Relaxed structures from a DFT study of a regular O atom near the interface of amorphous HfO2 on amorphous InGaZnO4

They can include metastable forms and reference structures, such as a clean host or a free molecule. Learned potentials proposed many of the starting structures, and made any amorphous part.

A reaction's end (Ga20HHf40In20O160Zn20, charge +1), relaxed in r2SCAN:
261
Lattice="11 0 0 0 11 0 0 0 26.3517" pbc="T T T"
O 7.868 1.035 0.052
O 6.05 8.398 0.103
In 1.725 9.315 0.224
O 4.386 5.703 0.436
O 5.18 0.088 0.461
Ga 0.884 4.341 0.718
O 3.436 8.265 0.667
In 9.521 2.173 0.868
O 10.393 5.605 0.899
Zn 5.226 2.025 0.98
O 0.214 7.97 1.117
O 7.63 9.772 1.532
Zn 6.985 7.508 1.587
O 7.189 5.436 1.677
In 4.841 9.566 1.81
In 9.702 9.569 1.844
O 0.749 10.3 1.847
In 1.889 1.046 1.894
Zn 7.259 0.598 2.041
O 0.772 2.853 1.994
O 1.85 5.369 1.993
O 3.663 2.157 2.195
Ga 9 5.518 2.235
In 3.638 6.604 2.193
O 6.619 2.432 2.338
O 8.792 7.462 2.302
Ga 0.651 6.772 2.468
O 9.25 0.875 2.633
O 9.231 3.671 2.643
Zn 6.167 4.222 2.842
O 5.36 7.749 2.78
O 3.208 10.444 2.835
Zn 2.94 3.775 2.893
O 1.986 7.825 3.14
O 5.852 10.868 3.386
O 4.506 4.886 3.464
Ga 1.621 9.616 3.568
Zn 4.235 0.942 3.702
O 10.463 5.939 3.65
Zn 8.125 2.456 3.804
In 0.103 3.853 3.791
O 10.33 9.308 3.922
O 1.233 0.619 4.089
O 7.669 6 4.518
In 9.121 7.62 4.5
In 10.193 0.398 4.563
O 1.995 3.991 4.597
In 5.791 7.186 4.742
Ga 6.848 10.389 4.824
O 6.785 3.264 5.026
O 3.68 6.816 4.971
O 7.289 8.66 5
O 8.176 0.691 5.218
O 10.21 2.634 5.203
O 3.742 1.736 5.387
O 2.056 9.426 5.448
In 3.66 4.795 5.543
Ga 7.271 4.813 5.861
Zn 5.438 2.176 6.036
In 2.022 0.639 6.074
Ga 2.997 8.002 6.141
O 5.978 0.109 6.307
O 5.652 5.6 6.319
O 9.93 7.533 6.459
O 10.962 10.758 6.473
O 4.747 8.487 6.727
Zn 0.402 8.817 6.699
Ga 10.64 3.049 6.938
Ga 7.734 0.997 7.061
O 0.101 4.759 7.402
O 8.358 4.9 7.362
O 1.815 7.423 7.42
Ga 4.865 10.174 7.437
Ga 9.796 6.087 7.527
O 0.988 1.912 7.635
O 3.304 4.473 7.577
O 6.469 2.269 7.687
Zn 5.56 6.967 7.707
O 3.144 10.775 7.707
O 9.205 2.171 7.806
O 8.461 10.589 8.017
Zn 1.769 5.589 8.069
In 10.405 0.39 8.402
O 7.2 7.287 8.676
O 0.64 9.534 8.811
In 7.787 3.512 8.893
O 5.734 10.459 9.014
Zn 2.028 2.298 9.174
O 4.508 6.47 9.243
In 7.508 9.225 9.177
Ga 4.2 4.553 9.261
O 10.265 6.62 9.297
Ga 2.407 10.035 9.255
Zn 5.477 1.423 9.405
O 3.927 2.691 9.587
Ga 0.056 8.189 9.934
O 6.099 4.527 9.983
O 3.662 8.933 10.009
O 2.418 5.378 10.101
O 2.144 0.487 10.305
O 7.127 2.046 10.258
O 9.955 0.477 10.451
In 6.332 6.634 10.55
Ga 3.182 7.143 10.527
O 9.431 9.003 10.543
O 8.975 3.96 10.633
H 9.741 9.993 10.606
Ga 9.62 5.679 10.781
O 1.253 2.759 10.925
O 1.444 7.866 11.071
O 6.551 8.836 11.053
Ga 4.938 9.855 11.111
O 5.107 0.682 11.313
In 8.106 0.733 11.415
Zn 0.639 0.625 11.576
In 3.411 1.836 11.591
Ga 1.677 4.402 11.623
O 8.205 6.515 11.572
Zn 6.781 3.443 11.685
O 10.998 5.248 11.901
O 4.553 6.755 11.867
O 3.451 3.914 12.174
In 9.868 3.255 12.509
In 8.605 8.438 12.591
O 0.266 9.931 12.558
O 4.256 9.435 12.789
O 7.883 2.205 12.921
Ga 4.436 5.24 12.888
Ga 1.055 8.322 12.97
O 8.083 10.485 13.011
O 6.173 4.57 13.135
O 10.75 1.535 13.164
O 2.614 1.005 13.305
O 10.385 7.489 13.377
O 2.003 6.687 13.452
Zn 5.512 8.272 13.532
O 1.099 3.89 13.582
Zn 7.734 5.797 13.766
O 7.206 7.622 13.837
Zn 10.255 10.718 13.949
O 9.355 4.633 13.993
Hf 0.22 5.725 14.149
Zn 3.273 10.321 14.159
Hf 1.414 2.104 14.482
Hf 7.394 0.986 14.662
O 4.245 5.529 14.715
O 1.851 8.86 14.728
O 5.63 2.265 15.069
Hf 2.979 7.143 15.28
O 4.699 8.228 15.338
Hf 5.644 4.242 15.414
O 8.95 10.889 15.385
O 0.65 0.319 15.502
O 8.398 2.363 15.74
O 7.32 5.204 15.699
O 6.072 10.833 15.728
O 2.856 2.63 15.833
O 1.634 5.657 15.828
O 0.05 2.797 15.911
O 10.185 6.016 15.921
O 3.322 10.752 16.052
Hf 9.181 4.268 16.218
Hf 4.505 1.27 16.532
Hf 9.984 1.157 16.582
Hf 1.295 9.741 16.718
Hf 5.841 9.04 16.799
O 7.514 8.041 16.921
O 2.389 7.857 17.136
O 10.798 8.26 17.126
O 5.343 4.265 17.334
Hf 1.757 3.359 17.486
Hf 0.592 6.415 17.461
O 10.876 4.334 17.653
O 10.479 10.604 17.814
O 5.086 7.403 17.91
O 5.841 1.465 18.032
O 8.297 4.609 17.973
Hf 9.034 8.749 18.138
Hf 6.744 6.106 18.153
O 9.319 1.977 18.306
O 3.456 2.273 18.256
O 2.242 10.263 18.347
O 5.089 9.92 18.527
O 7.945 10.396 18.545
O 1.013 1.978 18.647
O 2.106 5.144 18.554
Hf 3.534 8.493 19.017
Hf 5.205 3.207 19.156
O 8.113 7.179 19.198
Hf 9.826 3.772 19.317
O 10.58 6.123 19.32
Hf 9.665 0.411 19.646
Hf 6.303 0.248 19.75
Hf 2.547 0.836 19.683
O 5.837 5.278 19.694
O 1.653 7.764 19.68
O 9.973 8.947 19.968
O 6.833 2.489 20.16
O 4.547 1.268 20.366
Hf 1.382 5.762 20.383
O 8.632 4.769 20.55
O 0.511 0.167 20.608
O 2.987 9.917 20.61
O 0.423 4.026 20.722
O 4.256 7.586 20.654
O 9.684 2.194 20.767
O 4.15 3.825 20.786
O 8.102 0.161 20.916
Hf 9.255 6.681 20.92
Hf 0.787 9.118 21.041
O 2.262 1.992 21.378
O 5.977 9.918 21.44
Hf 4.671 5.711 21.59
Hf 7.521 3.526 21.733
O 0.159 7.018 21.75
Hf 0.375 2.228 21.875
O 7.895 7.821 21.851
O 2.547 5.926 21.99
Hf 4.114 2.326 22.318
O 6.513 5.195 22.28
Hf 4.175 9.215 22.252
Hf 7.891 9.77 22.389
O 2.076 8.68 22.6
O 10.07 9.546 22.561
O 4.019 0.214 22.832
O 6.149 2.404 22.869
O 8.963 5.652 22.869
O 5.086 7.378 23.088
O 4.15 4.281 23.208
O 8.693 2.901 23.263
O 0.608 0.807 23.449
O 0.397 3.391 23.519
Hf 1.528 6.956 23.457
Hf 7.249 6.715 23.557
O 8.51 0.109 24.005
O 7.26 8.748 24.114
O 3.254 2.111 24.289
Hf 9.69 4.413 24.347
Hf 10.393 10.412 24.366
O 3.953 9.256 24.507
O 6.115 0.289 24.556
Hf 7.294 1.983 24.577
O 0.093 6.013 24.605
O 2.95 6.329 24.704
Hf 4.117 0.232 24.859
O 5.89 5.826 24.878
O 0.606 8.62 24.879
Hf 1.199 2.059 25
Hf 4.007 4.341 25.175
O 8.482 6.326 25.275
Hf 4.579 7.409 25.31
O 8.253 3.577 25.635
O 5.574 3.05 25.71
Hf 7.267 10.012 25.781
O 10.783 0.809 25.915
O 10.754 3.349 25.926
Hf 10.151 7.266 25.869
O 9.298 9.246 25.903
O 2.269 3.677 26.014
O 2.374 0.381 26.109
Zn 6.883 4.84 26.224

A reaction's end (Ga20HHf40In20O160Zn20, charge +1), relaxed in r2SCAN:
261
Lattice="11 0 0 0 11 0 0 0 26.3517" pbc="T T T"
O 7.871 1.034 0.053
O 6.047 8.398 0.107
In 1.723 9.316 0.226
O 4.384 5.7 0.433
O 5.18 0.089 0.464
Ga 0.879 4.337 0.722
O 3.433 8.262 0.664
In 9.523 2.168 0.869
O 10.391 5.603 0.898
Zn 5.216 2.027 0.98
O 0.214 7.966 1.121
O 7.629 9.772 1.534
Zn 6.978 7.499 1.589
O 7.185 5.43 1.678
In 4.841 9.56 1.807
In 9.698 9.559 1.847
In 1.883 1.044 1.892
O 0.744 10.298 1.851
Zn 7.25 0.596 2.037
O 0.764 2.848 1.997
O 1.846 5.363 2
O 3.656 2.156 2.199
Ga 8.997 5.516 2.232
In 3.635 6.599 2.186
O 6.613 2.431 2.329
O 8.786 7.458 2.303
Ga 0.651 6.77 2.475
O 9.243 0.884 2.642
O 9.232 3.673 2.647
O 5.351 7.744 2.785
O 3.206 10.439 2.827
Zn 2.942 3.776 2.904
Zn 6.167 4.22 2.854
O 1.988 7.821 3.144
O 5.848 10.865 3.393
O 4.505 4.89 3.474
Ga 1.626 9.613 3.572
Zn 4.224 0.932 3.7
O 10.46 5.938 3.654
Zn 8.126 2.441 3.784
In 0.101 3.851 3.797
O 10.32 9.302 3.925
O 1.238 0.605 4.098
O 7.657 5.998 4.513
In 9.113 7.614 4.505
In 10.197 0.392 4.568
O 1.994 3.984 4.606
In 5.776 7.173 4.746
Ga 6.839 10.377 4.831
O 6.791 3.264 5.001
O 3.668 6.805 5.001
O 7.277 8.647 5.005
O 8.175 0.678 5.217
O 10.237 2.619 5.218
O 3.74 1.721 5.391
O 2.061 9.42 5.455
In 3.651 4.783 5.563
Ga 7.271 4.808 5.853
Zn 5.451 2.161 5.992
In 2.026 0.616 6.088
Ga 2.991 8 6.165
O 5.981 0.093 6.325
O 5.647 5.577 6.326
O 9.927 7.529 6.465
O 10.962 10.745 6.482
O 4.745 8.477 6.742
Zn 0.395 8.811 6.714
Ga 10.672 3.039 6.951
Ga 7.746 0.985 7.052
O 8.369 4.903 7.345
O 0.111 4.753 7.413
O 1.803 7.437 7.446
Ga 9.81 6.087 7.543
Ga 4.878 10.153 7.468
O 6.488 2.28 7.643
O 3.286 4.441 7.599
O 0.998 1.883 7.673
Zn 5.545 6.948 7.713
O 3.15 10.759 7.731
O 9.223 2.165 7.811
O 8.463 10.589 8.025
Zn 1.765 5.594 8.101
In 10.394 0.389 8.412
O 7.175 7.277 8.683
In 7.8 3.523 8.861
O 0.618 9.591 8.876
O 5.748 10.462 9.048
Zn 2.052 2.252 9.218
O 4.469 6.458 9.236
In 7.589 9.188 9.217
Zn 5.502 1.433 9.296
Ga 4.191 4.538 9.272
O 10.269 6.621 9.309
Ga 2.402 10.026 9.284
O 3.961 2.643 9.611
O 6.087 4.53 9.947
Ga 10.956 8.257 10.007
O 3.663 8.907 10.003
O 2.407 5.328 10.119
O 7.109 2.074 10.209
O 2.277 0.478 10.379
O 9.867 0.536 10.521
In 6.307 6.626 10.548
Ga 3.142 7.117 10.53
O 8.928 3.962 10.634
O 9.34 8.977 10.564
H 9.821 10.55 10.686
Ga 9.616 5.677 10.787
O 1.144 2.715 10.896
O 1.42 7.875 11.052
O 6.545 8.82 11.071
Ga 4.929 9.797 11.107
O 5.319 0.603 11.423
In 7.677 0.634 11.466
Zn 0.738 0.712 11.635
In 3.597 1.787 11.625
Zn 6.83 3.515 11.641
Ga 1.659 4.32 11.625
O 8.165 6.445 11.594
O 10.985 5.201 11.897
O 4.527 6.73 11.853
O 3.479 3.859 12.129
In 9.795 3.192 12.476
In 8.602 8.428 12.535
O 0.304 9.977 12.533
O 4.231 9.408 12.785
O 7.822 2.183 12.914
Ga 4.419 5.215 12.873
Ga 1.058 8.342 12.954
O 6.164 4.569 13.119
O 8.088 10.48 13.061
O 10.772 1.568 13.212
O 2.654 1.017 13.284
O 10.396 7.49 13.331
O 2.004 6.704 13.439
Zn 5.522 8.278 13.542
O 1.184 3.908 13.568
Zn 7.741 5.799 13.731
O 7.221 7.634 13.825
Zn 10.231 10.736 13.903
O 9.369 4.604 13.97
Hf 0.226 5.716 14.108
Zn 3.268 10.311 14.164
Hf 1.45 2.124 14.479
Hf 7.417 0.992 14.696
O 4.234 5.521 14.696
O 1.845 8.868 14.724
O 5.651 2.271 15.087
Hf 2.973 7.142 15.266
O 4.7 8.223 15.337
Hf 5.645 4.251 15.408
O 8.991 10.905 15.397
O 0.69 0.334 15.506
O 8.443 2.375 15.737
O 7.329 5.202 15.659
O 6.092 10.837 15.742
O 2.896 2.642 15.832
O 1.638 5.656 15.817
O 0.109 2.82 15.908
O 10.194 6.026 15.884
O 3.348 10.749 16.05
Hf 9.182 4.29 16.199
Hf 4.516 1.275 16.54
Hf 10.035 1.176 16.58
Hf 1.292 9.744 16.715
Hf 5.834 9.045 16.8
O 7.505 8.044 16.928
O 2.382 7.859 17.127
O 10.79 8.265 17.121
O 5.366 4.293 17.335
Hf 0.588 6.421 17.44
Hf 1.764 3.373 17.472
O 10.871 4.348 17.644
O 10.488 10.613 17.814
O 5.077 7.414 17.916
O 5.852 1.479 18.038
O 8.295 4.633 17.955
Hf 9.032 8.758 18.138
Hf 6.738 6.119 18.161
O 9.328 1.985 18.299
O 3.465 2.287 18.256
O 2.248 10.27 18.341
O 2.102 5.158 18.544
O 5.09 9.932 18.529
O 7.947 10.405 18.549
O 1.02 1.983 18.622
Hf 3.529 8.504 19.016
Hf 5.211 3.221 19.156
O 8.11 7.194 19.204
Hf 9.82 3.783 19.305
O 10.578 6.138 19.311
Hf 9.661 0.421 19.642
Hf 2.547 0.846 19.677
O 5.831 5.297 19.702
O 1.653 7.779 19.683
Hf 6.304 0.257 19.753
O 9.974 8.96 19.965
O 6.835 2.504 20.165
O 4.548 1.275 20.366
Hf 1.377 5.773 20.372
O 8.623 4.779 20.535
O 0.509 0.181 20.603
O 2.983 9.93 20.611
O 0.419 4.035 20.709
O 4.253 7.6 20.657
O 9.681 2.207 20.763
O 4.152 3.831 20.784
O 8.102 0.169 20.92
Hf 9.254 6.686 20.914
Hf 0.784 9.132 21.042
O 2.261 2.002 21.373
O 5.978 9.923 21.443
Hf 4.668 5.719 21.589
Hf 7.531 3.536 21.739
O 0.156 7.023 21.747
Hf 0.373 2.238 21.871
O 7.901 7.824 21.857
O 2.543 5.931 21.982
Hf 4.116 2.332 22.315
O 6.51 5.199 22.281
Hf 4.173 9.221 22.25
Hf 7.891 9.774 22.389
O 2.074 8.685 22.6
O 10.073 9.552 22.561
O 4.017 0.221 22.833
O 6.151 2.412 22.871
O 8.957 5.638 22.861
O 5.084 7.381 23.088
O 4.147 4.286 23.205
O 8.7 2.896 23.266
O 0.604 0.812 23.446
Hf 1.526 6.958 23.45
O 0.399 3.397 23.517
Hf 7.25 6.715 23.557
O 8.509 0.108 24.007
O 7.256 8.75 24.115
O 3.254 2.118 24.29
Hf 9.687 4.416 24.349
Hf 10.394 10.415 24.366
O 3.955 9.26 24.506
O 6.114 0.291 24.558
Hf 7.297 1.984 24.575
O 0.093 6.016 24.602
O 2.949 6.331 24.701
Hf 4.117 0.236 24.859
O 5.891 5.831 24.879
O 0.605 8.623 24.881
Hf 1.197 2.063 24.996
Hf 3.999 4.341 25.171
O 8.487 6.328 25.267
Hf 4.578 7.411 25.305
O 8.248 3.58 25.634
O 5.569 3.054 25.712
Hf 7.267 10.012 25.782
O 10.786 0.808 25.916
O 10.751 3.348 25.925
Hf 10.153 7.267 25.868
O 9.298 9.245 25.905
O 2.264 3.679 26.016
O 2.375 0.382 26.109
Zn 6.865 4.828 26.228

A reaction's end (Ga20HHf40In20O160Zn20, charge +1), relaxed in HSE06:
261
Lattice="11 0 0 0 11 0 0 0 26.3517" pbc="T T T"
O 7.891 1.067 0.056
O 6.057 8.42 0.104
In 1.719 9.33 0.236
O 4.367 5.73 0.421
O 5.191 0.093 0.475
Ga 0.872 4.332 0.718
O 3.433 8.29 0.655
In 9.558 2.136 0.895
O 10.403 5.613 0.874
Zn 5.234 2.029 0.995
O 0.199 7.978 1.12
O 7.677 9.786 1.511
Zn 6.977 7.484 1.573
O 7.194 5.42 1.664
In 4.85 9.565 1.806
In 1.898 1.037 1.913
In 9.711 9.531 1.865
O 0.752 10.297 1.86
O 0.778 2.839 1.991
O 1.85 5.367 1.982
Zn 7.273 0.592 2.063
O 3.656 2.152 2.207
Ga 9.009 5.506 2.205
In 3.632 6.613 2.173
O 8.779 7.44 2.309
O 6.605 2.416 2.378
Ga 0.652 6.767 2.458
O 9.248 3.671 2.621
O 9.249 0.897 2.672
O 5.351 7.742 2.764
O 3.222 10.441 2.821
Zn 2.961 3.785 2.896
Zn 6.189 4.22 2.866
O 1.992 7.821 3.113
O 5.873 10.832 3.405
O 4.519 4.903 3.469
O 10.47 5.924 3.627
Ga 1.658 9.611 3.566
Zn 4.261 0.932 3.7
Zn 8.161 2.452 3.819
In 0.113 3.848 3.783
O 10.287 9.284 3.926
O 1.237 0.582 4.102
O 7.659 5.959 4.525
In 9.102 7.585 4.502
In 10.203 0.361 4.584
O 2.004 4.001 4.587
In 5.789 7.138 4.712
Ga 6.849 10.347 4.856
O 3.691 6.83 4.976
O 7.266 8.608 4.991
O 6.814 3.227 5.061
O 10.226 2.621 5.178
O 8.195 0.618 5.256
O 3.768 1.677 5.404
O 2.07 9.409 5.436
In 3.639 4.827 5.546
Ga 7.263 4.788 5.885
In 2.045 0.592 6.078
Zn 5.465 2.122 6.064
Ga 3.016 8.01 6.158
O 5.647 5.59 6.316
O 6.005 0.053 6.357
O 9.924 7.481 6.445
O 10.972 10.727 6.49
Zn 0.394 8.779 6.704
O 4.748 8.466 6.765
Ga 10.661 3.01 6.921
Ga 7.762 0.944 7.088
O 0.094 4.726 7.396
O 8.336 4.878 7.393
O 1.812 7.404 7.392
Ga 9.788 6.046 7.528
Ga 4.895 10.132 7.502
O 1.024 1.891 7.594
O 3.301 4.478 7.572
O 6.495 2.211 7.721
Zn 5.592 6.963 7.714
O 3.16 10.722 7.714
O 9.221 2.144 7.771
Zn 1.754 5.582 8.077
O 8.477 10.577 8.106
In 10.424 0.358 8.423
O 7.201 7.295 8.721
O 0.63 9.509 8.821
In 7.825 3.444 8.912
Zn 2.104 2.272 9.106
O 5.762 10.393 9.084
Ga 4.23 4.541 9.237
O 4.526 6.438 9.252
O 10.255 6.594 9.293
In 7.609 9.19 9.298
Ga 2.39 10.01 9.264
Zn 5.531 1.387 9.44
O 3.974 2.696 9.57
O 6.118 4.483 9.989
Ga 10.957 8.211 9.951
O 3.647 8.909 10.015
O 2.405 5.409 10.113
O 2.191 0.496 10.272
O 7.188 1.98 10.293
O 10.096 0.805 10.399
In 6.321 6.589 10.544
Ga 3.179 7.136 10.529
O 9.003 3.938 10.628
O 9.405 8.953 10.645
Ga 9.603 5.669 10.772
O 1.362 2.789 10.883
O 1.405 7.905 11.066
O 6.542 8.79 11.112
Ga 4.95 9.859 11.081
O 5.083 0.689 11.323
In 8.32 0.72 11.385
Zn 0.696 0.918 11.502
In 3.432 1.867 11.57
Ga 1.676 4.428 11.628
O 8.155 6.408 11.607
Zn 6.748 3.375 11.688
H 10.608 9.796 11.77
O 10.979 5.239 11.905
O 4.551 6.738 11.872
O 3.436 3.921 12.195
In 9.804 3.29 12.533
In 8.511 8.388 12.525
O 0.257 9.994 12.476
O 4.249 9.452 12.76
O 7.878 2.165 12.924
Ga 4.431 5.233 12.898
Ga 1.067 8.269 12.934
O 8.243 10.479 12.991
O 10.72 1.581 13.154
O 6.146 4.521 13.155
O 2.554 1.03 13.253
O 10.388 7.527 13.35
O 2 6.647 13.426
Zn 5.477 8.26 13.503
O 1.071 3.894 13.591
Zn 7.686 5.787 13.751
O 7.176 7.621 13.844
Zn 10.149 10.801 13.931
O 9.338 4.653 14.007
Hf 0.197 5.737 14.139
Zn 3.262 10.354 14.108
Hf 1.394 2.114 14.486
O 1.827 8.873 14.627
Hf 7.35 1.037 14.678
O 4.237 5.55 14.722
O 5.598 2.283 15.112
Hf 2.958 7.163 15.248
O 4.673 8.243 15.325
O 0.565 0.297 15.431
Hf 5.621 4.263 15.44
O 8.855 10.927 15.429
O 8.373 2.408 15.735
O 7.3 5.216 15.697
O 6.007 10.849 15.713
O 2.831 2.633 15.84
O 1.611 5.697 15.811
O 0.052 2.783 15.935
O 10.171 6.038 15.913
O 3.237 10.787 16.006
Hf 9.153 4.304 16.223
Hf 4.475 1.257 16.55
Hf 9.942 1.171 16.581
Hf 1.283 9.774 16.701
Hf 5.828 9.042 16.782
O 7.498 8.047 16.942
O 2.364 7.904 17.09
O 10.781 8.285 17.121
O 5.341 4.312 17.359
Hf 0.574 6.439 17.445
Hf 1.736 3.371 17.491
O 10.857 4.358 17.644
O 10.49 10.637 17.795
O 5.073 7.432 17.91
O 5.83 1.492 18.034
O 8.285 4.64 17.976
Hf 9.025 8.766 18.142
Hf 6.735 6.13 18.178
O 9.307 1.986 18.307
O 3.445 2.287 18.252
O 2.23 10.298 18.331
O 2.08 5.17 18.536
O 5.068 9.958 18.481
O 7.945 10.416 18.541
O 1.006 2.027 18.687
Hf 3.525 8.526 19.014
Hf 5.198 3.222 19.163
O 8.118 7.206 19.217
Hf 9.83 3.766 19.313
O 10.573 6.156 19.316
Hf 6.307 0.275 19.743
Hf 9.677 0.407 19.651
Hf 2.54 0.858 19.693
O 5.827 5.306 19.712
O 1.65 7.79 19.663
O 9.98 9.045 19.948
O 6.82 2.506 20.173
O 4.541 1.286 20.362
Hf 1.368 5.789 20.369
O 8.629 4.761 20.537
O 0.532 0.189 20.614
O 4.246 7.613 20.647
O 2.989 9.937 20.596
O 0.407 4.059 20.726
O 9.711 2.192 20.753
O 4.158 3.839 20.794
O 8.1 0.179 20.91
Hf 9.247 6.661 20.926
Hf 0.787 9.14 21.035
O 2.267 2.017 21.388
O 5.984 9.931 21.421
Hf 4.662 5.734 21.596
Hf 7.507 3.554 21.745
O 0.153 7.046 21.732
Hf 0.38 2.248 21.879
O 7.923 7.833 21.863
O 2.536 5.945 21.974
Hf 4.183 9.233 22.244
Hf 4.118 2.341 22.324
O 6.504 5.223 22.284
Hf 7.898 9.783 22.382
O 2.078 8.698 22.586
O 10.075 9.569 22.559
O 4.035 0.232 22.837
O 6.153 2.433 22.887
O 8.946 5.638 22.853
O 5.085 7.397 23.075
O 8.706 2.902 23.238
O 4.141 4.295 23.208
Hf 1.533 6.976 23.444
O 0.602 0.826 23.451
O 0.398 3.398 23.529
Hf 7.247 6.736 23.559
O 8.51 0.119 24.006
O 7.246 8.776 24.101
O 3.255 2.117 24.296
Hf 9.689 4.421 24.338
Hf 10.396 10.421 24.366
O 3.967 9.274 24.49
O 6.12 0.32 24.579
Hf 7.318 1.996 24.571
O 0.093 6.03 24.576
O 2.954 6.356 24.688
Hf 4.125 0.243 24.865
O 5.889 5.864 24.881
O 0.623 8.637 24.885
Hf 1.199 2.064 25.002
Hf 3.988 4.365 25.172
O 8.498 6.362 25.247
Hf 4.578 7.436 25.307
O 8.228 3.615 25.576
O 5.552 3.092 25.742
Hf 10.162 7.279 25.849
Hf 7.284 10.03 25.779
O 10.8 0.799 25.918
O 10.73 3.335 25.935
O 9.307 9.246 25.875
O 2.248 3.697 25.997
O 2.382 0.382 26.118
Zn 6.839 4.817 26.22
